Relaxed point defects in Cu2ZnGeTe3S (Cm)

Each is one defect in a periodic cell, named by the atoms that it adds and removes. Nearby atoms may have rearranged, and its site needn't be the most stable one. Unless it was free, the lattice is the bulk crystal's, which may come from another functional.

One interstitial Ag atom (AgCu12Ge6S6Te18Zn6, charge +1), loosely relaxed in r2SCAN+rVV10:
49
Lattice="4.0355 -8.263 -5.7818 4.1492 -8.263 5.7747 -8.1847 -8.263 0.0071" pbc="T T T"
S -0.026 -12.393 -4.462
S 3.993 -8.267 -4.528
Zn -2.404 -16.515 -3.091
Zn 1.919 -12.388 -3.132
Ge -1.88 -12.342 -3.085
Ge 2.171 -8.261 -3.07
Ag -0.12 -16.511 -1.76
Te -2.114 -18.647 -1.463
Te 2.13 -18.585 -1.52
Te 6.151 -14.461 -1.487
Te -2.106 -14.377 -1.468
Te 2.127 -14.445 -1.499
Te -6.107 -10.326 -1.466
Te -2.017 -10.318 -1.462
Te 2.09 -10.335 -1.513
Te -2.015 -6.199 -1.461
Te 2.093 -6.181 -1.519
Cu 0.014 -22.93 -0.013
Cu 4.122 -18.805 0.038
Cu 0.013 -18.4 0.043
Cu 4.123 -14.236 0.042
Cu -4.07 -10.565 0.02
Cu 0.052 -10.123 -0.025
Cu 0.064 -6.409 -0.025
Cu -4.071 -5.97 0.029
Cu 0.01 -1.87 -0.012
Cu 0.027 -14.632 0.06
Cu -4.134 -14.244 0.086
Cu 4.047 -10.541 0.091
Te -3.921 -8.275 1.148
Te 0.108 -20.666 1.169
Te -3.953 -16.526 1.206
Te 4.168 -16.527 1.192
Te 0.109 -12.379 1.192
S 0.17 -8.266 1.23
Te 0.102 -4.147 1.16
S -4.07 -12.387 1.34
S 4.105 -12.401 1.337
S 0.032 -16.523 1.368
Ge -1.657 -8.251 2.626
Zn 1.98 -16.521 2.706
Ge -5.938 -12.424 2.701
Zn -2.127 -12.421 2.676
Ge 2.259 -12.406 2.735
Zn 6.06 -12.37 2.662
Zn 2.024 -8.267 2.683
Ge -1.821 -16.523 2.754
Te -1.954 -14.456 4.317
Te 2.115 -10.331 4.294

One interstitial Ag atom (AgCu12Ge6S6Te18Zn6, charge -1), loosely relaxed in r2SCAN+rVV10:
49
Lattice="4.0355 -8.263 -5.7818 4.1492 -8.263 5.7747 -8.1847 -8.263 0.0071" pbc="T T T"
S 3.881 -8.261 -4.492
S -0.079 -12.386 -4.425
Zn -2.465 -16.515 -3.103
Zn 1.903 -12.473 -3.148
Ge 2.078 -8.279 -3.058
Ge -1.906 -12.342 -2.999
Ag 0.082 -16.504 -1.894
Te 2.139 -18.557 -1.575
Te 2.149 -14.512 -1.596
Te 2.132 -10.397 -1.577
Te 2.143 -6.151 -1.591
Te -6.149 -10.367 -1.508
Te -2.095 -18.604 -1.415
Te -2.078 -14.415 -1.42
Te 6.143 -14.424 -1.418
Te -2.022 -6.211 -1.353
Te -2.011 -10.295 -1.347
Cu 0.158 -6.39 -0.057
Cu 0.013 -22.917 0.04
Cu 0.083 -18.351 0.014
Cu 0.107 -14.664 0.037
Cu 4.059 -14.235 0.05
Cu -4.131 -10.552 0.038
Cu 0.151 -10.156 -0.015
Cu 0.016 -1.861 0.034
Cu 4.066 -18.813 0.06
Cu -4.122 -14.249 0.089
Cu 4.054 -10.532 0.107
Cu -4.138 -5.952 0.051
Te -4.425 -8.261 1.131
S 0.64 -8.258 1.094
Te 0.124 -20.63 1.193
Te 4.088 -16.525 1.201
Te 0.092 -12.406 1.225
Te 0.119 -4.151 1.169
Te -3.914 -16.524 1.257
S -4.124 -12.387 1.344
S 0.076 -16.522 1.374
S 4.038 -12.406 1.35
Ge -1.547 -8.31 2.188
Zn 6.045 -12.351 2.588
Ge -5.958 -12.391 2.749
Zn -2.17 -12.373 2.683
Ge -1.782 -16.521 2.761
Zn 1.963 -16.522 2.776
Ge 2.216 -12.419 2.791
Zn 2.134 -8.256 2.793
Te -2 -14.417 4.282
Te 2.102 -10.346 4.366

One interstitial Ag atom (AgCu12Ge6S6Te18Zn6, atomic moments summing to 0.7 μB), loosely relaxed in r2SCAN+rVV10:
49
Lattice="4.0355 -8.263 -5.7818 4.1492 -8.263 5.7747 -8.1847 -8.263 0.0071" pbc="T T T"
S 3.976 -8.265 -4.513
S -0.042 -12.399 -4.445
Zn -2.361 -16.516 -3.136
Zn 1.918 -12.433 -3.135
Ge 2.152 -8.268 -3.077
Ge -1.89 -12.346 -3.05
Ag -0.003 -16.502 -1.779
Te 2.11 -10.359 -1.553
Te 2.11 -6.171 -1.556
Te -2.105 -18.621 -1.454
Te 2.103 -18.608 -1.491
Te 6.141 -14.451 -1.466
Te -2.096 -14.401 -1.456
Te 2.113 -14.444 -1.498
Te -6.128 -10.353 -1.49
Te -2.018 -10.309 -1.422
Te -2.018 -6.192 -1.429
Cu 0.101 -6.387 -0.052
Cu 0.008 -22.93 0.003
Cu 4.101 -18.816 0.048
Cu 4.101 -14.236 0.05
Cu -4.099 -10.563 0.02
Cu 0.098 -10.138 -0.041
Cu -4.097 -5.965 0.031
Cu 0.012 -1.866 0.007
Cu 0.004 -18.383 0.064
Cu 0.023 -14.627 0.08
Cu -4.133 -14.249 0.075
Cu 4.051 -10.537 0.082
Te -4.117 -8.272 1.146
S 0.375 -8.257 1.139
Te 0.111 -20.663 1.182
Te -3.938 -16.527 1.215
Te 4.145 -16.53 1.193
Te 0.084 -12.368 1.218
Te 0.107 -4.149 1.163
S -4.097 -12.391 1.336
S 4.081 -12.397 1.337
S 0.038 -16.516 1.383
Ge -1.591 -8.279 2.505
Zn 6.057 -12.371 2.623
Zn 1.977 -16.517 2.732
Ge -5.948 -12.41 2.72
Zn -2.164 -12.396 2.691
Ge 2.239 -12.404 2.75
Zn 2.069 -8.267 2.705
Ge -1.817 -16.522 2.763
Te -1.977 -14.442 4.305
Te 2.107 -10.333 4.321
